Relaxed point defects in TiS2Se3In3 (P-3)

Each is one defect in a periodic cell, named by the atoms that it adds and removes. Nearby atoms may have rearranged, and its site needn't be the most stable one. Unless it was free, the lattice is the bulk crystal's, which may come from another functional.

S in place of one In atom (In35S25Se36Ti12, charge +1), loosely relaxed in r2SCAN+rVV10:
108
Lattice="10.3479 5.9743 0 0 11.9487 0 0 0 23.2992" pbc="T T T"
Ti 3.441 5.982 0.001
Ti 10.341 5.983 0.004
Ti 1.72 8.982 0.023
Ti 5.168 8.973 0.005
Ti 3.452 11.965 0.015
Ti 8.615 14.946 0.008
S 3.438 2.016 1.404
S 1.704 5.007 1.384
S 5.154 4.982 1.389
S 8.602 5.005 1.393
S 3.449 7.983 1.402
S 6.89 7.984 1.407
S 10.344 7.992 1.389
S 1.706 10.971 1.431
S 5.166 10.975 1.408
S 8.606 10.959 1.38
S 10.329 13.95 1.411
S 6.891 13.958 1.36
Se 5.883 14.173 4.405
Se 2.3 3.983 4.636
Se 9.235 11.966 4.644
Se 5.777 6.189 4.653
Se 2.301 7.972 4.72
Se 9.204 8.036 4.715
Se 9.366 16.065 4.664
Se 5.539 10.211 5.102
Se 2.574 11.854 5.069
In 4.698 4.004 5.771
In 8.018 14.035 5.775
In 1.16 2.111 6.045
In 1.164 5.957 5.981
In 8.056 6.003 5.966
In 4.509 7.913 6.135
In 8.164 10.064 6.072
In 1.13 9.824 6.161
S 4.446 11.751 6.34
In 4.549 3.974 8.558
In 8.071 13.891 8.564
In 8.031 5.938 8.748
In 1.103 2.002 8.812
In 1.136 5.925 8.783
In 8.089 9.932 8.833
In 4.534 7.819 8.887
In 1.053 9.815 8.913
In 4.476 11.739 9.086
Se 5.706 13.863 9.795
Se 2.344 3.946 10.033
Se 5.742 5.821 10.048
Se 9.166 11.978 10.04
Se 9.171 7.915 10.101
Se 5.781 9.804 10.113
Se 2.147 11.899 10.114
Se 9.062 15.848 10.063
Se 2.261 7.874 10.181
Se 1.148 1.995 13.217
Se 4.602 3.973 13.211
Se 1.143 5.96 13.222
Se 8.045 5.97 13.213
Se 4.599 7.965 13.224
Se 1.148 9.959 13.224
Se 8.052 9.959 13.216
Se 4.596 11.946 13.205
Se 8.036 13.939 13.212
In 2.308 3.981 14.515
In 5.748 5.967 14.508
In 2.293 7.958 14.509
In 9.194 7.962 14.51
In 5.753 9.963 14.51
In 2.301 11.956 14.511
In 9.193 11.957 14.512
In 5.745 13.936 14.513
In 9.191 15.928 14.51
In 2.302 3.984 17.296
In 5.747 5.976 17.294
In 2.3 7.966 17.291
In 9.198 7.967 17.295
In 5.751 9.957 17.296
In 2.298 11.951 17.295
In 9.198 11.95 17.295
In 5.747 13.941 17.299
In 9.2 15.933 17.294
Se 1.147 1.994 18.581
Se 4.602 3.984 18.582
Se 1.149 5.972 18.579
Se 8.045 5.97 18.579
Se 4.594 7.967 18.579
Se 1.154 9.954 18.579
Se 8.052 9.957 18.58
Se 4.596 11.942 18.581
Se 8.047 13.943 18.58
S 1.727 0.997 21.92
S 3.435 4.001 21.902
S 6.899 4.002 21.894
S 1.726 7.003 21.916
S 5.174 6.986 21.914
S 8.623 6.986 21.912
S 0.002 9.972 21.922
S 3.439 9.974 21.918
S 6.883 9.968 21.904
S 10.345 9.969 21.891
S 5.161 12.953 21.909
S 8.629 12.956 21.902
Ti 1.718 2.995 23.296
Ti 5.169 3.006 23.278
Ti 6.891 5.989 23.293
Ti 8.617 8.981 23.286
Ti 6.897 11.962 23.291
Ti 10.344 11.966 23.28

S in place of one In atom (In35S25Se36Ti12, charge -1), loosely relaxed in r2SCAN+rVV10:
108
Lattice="10.3479 5.9743 0 0 11.9487 0 0 0 23.2992" pbc="T T T"
Ti 1.657 3.076 0.03
Ti 5.102 3.08 -0.002
Ti 3.385 6.075 0.034
Ti 6.824 6.05 0.039
Ti 8.54 9.019 0.034
Ti 5.124 9.077 0.015
Ti 3.402 12.048 0.038
Ti 10.272 12.017 0.01
Ti 10.286 6.037 0.058
Ti 1.657 9.042 0.061
Ti 6.852 12.049 0.09
Ti 8.559 15.008 0.091
S 3.398 2.079 1.431
S 5.105 5.046 1.414
S 1.666 5.058 1.414
S 3.412 8.042 1.42
S 6.845 8.045 1.432
S 10.305 8.047 1.41
S 5.113 11.022 1.435
S 8.575 11.016 1.424
S 6.835 14.029 1.424
S 8.563 5.067 1.45
S 1.675 11.03 1.463
S 10.302 14 1.451
Se 5.978 13.988 4.326
Se 5.85 5.95 4.619
Se 9.26 7.87 4.603
Se 9.344 11.862 4.633
Se 2.372 3.849 4.677
Se 2.348 7.906 4.706
Se 5.732 10.025 4.712
Se 9.482 15.944 4.726
Se 2.838 11.839 5.231
In 4.778 3.802 5.777
In 8.015 9.895 5.805
In 8.099 13.894 5.753
In 8.118 5.912 5.924
In 4.733 7.983 5.853
In 1.157 1.886 5.95
In 1.255 5.862 5.957
In 1.311 9.805 6.186
S 4.13 12.677 6.85
In 4.637 3.863 8.562
In 4.59 7.793 8.632
In 8.082 9.859 8.592
In 8.031 13.802 8.555
In 1.106 1.875 8.725
In 1.182 5.852 8.733
In 8.056 5.892 8.707
In 1.123 9.774 8.935
In 4.425 11.793 9.145
Se 9.189 11.859 9.939
Se 2.37 3.839 9.951
Se 5.751 5.84 9.972
Se 9.144 7.903 10.032
Se 5.778 9.781 9.962
Se 5.777 13.856 9.968
Se 9.091 15.776 10.003
Se 2.367 7.788 10.098
Se 2.088 11.86 10.238
Se 1.144 2.001 13.233
Se 4.601 3.98 13.217
Se 1.142 5.96 13.219
Se 8.047 5.964 13.215
Se 4.6 7.963 13.225
Se 1.144 9.938 13.246
Se 8.05 9.956 13.215
Se 4.599 11.942 13.22
Se 8.046 13.933 13.221
In 2.307 3.987 14.516
In 5.751 5.971 14.509
In 2.301 7.944 14.515
In 9.187 7.961 14.507
In 5.756 9.953 14.507
In 9.195 11.946 14.512
In 2.296 11.95 14.508
In 5.748 13.94 14.507
In 9.187 15.927 14.518
In 2.302 3.988 17.299
In 5.75 5.974 17.296
In 2.298 7.96 17.298
In 9.195 7.966 17.296
In 5.751 9.958 17.293
In 2.3 11.946 17.295
In 9.201 11.946 17.299
In 5.749 13.94 17.295
In 9.198 15.933 17.304
Se 1.148 1.993 18.583
Se 4.604 3.98 18.588
Se 1.149 5.969 18.595
Se 8.046 5.971 18.593
Se 4.596 7.968 18.582
Se 1.155 9.952 18.589
Se 8.049 9.954 18.587
Se 4.598 11.943 18.587
Se 8.045 13.939 18.588
S 3.391 4.056 21.922
S 6.873 4.06 21.941
S 5.136 7.035 21.943
S 8.587 7.04 21.947
S 1.684 7.064 21.942
S 3.398 10.034 21.938
S 6.852 10.04 21.936
S 10.304 10.024 21.919
S 1.684 1.045 21.955
S 5.135 13.016 21.95
S 8.586 13.012 21.951
S 10.299 15.992 21.962
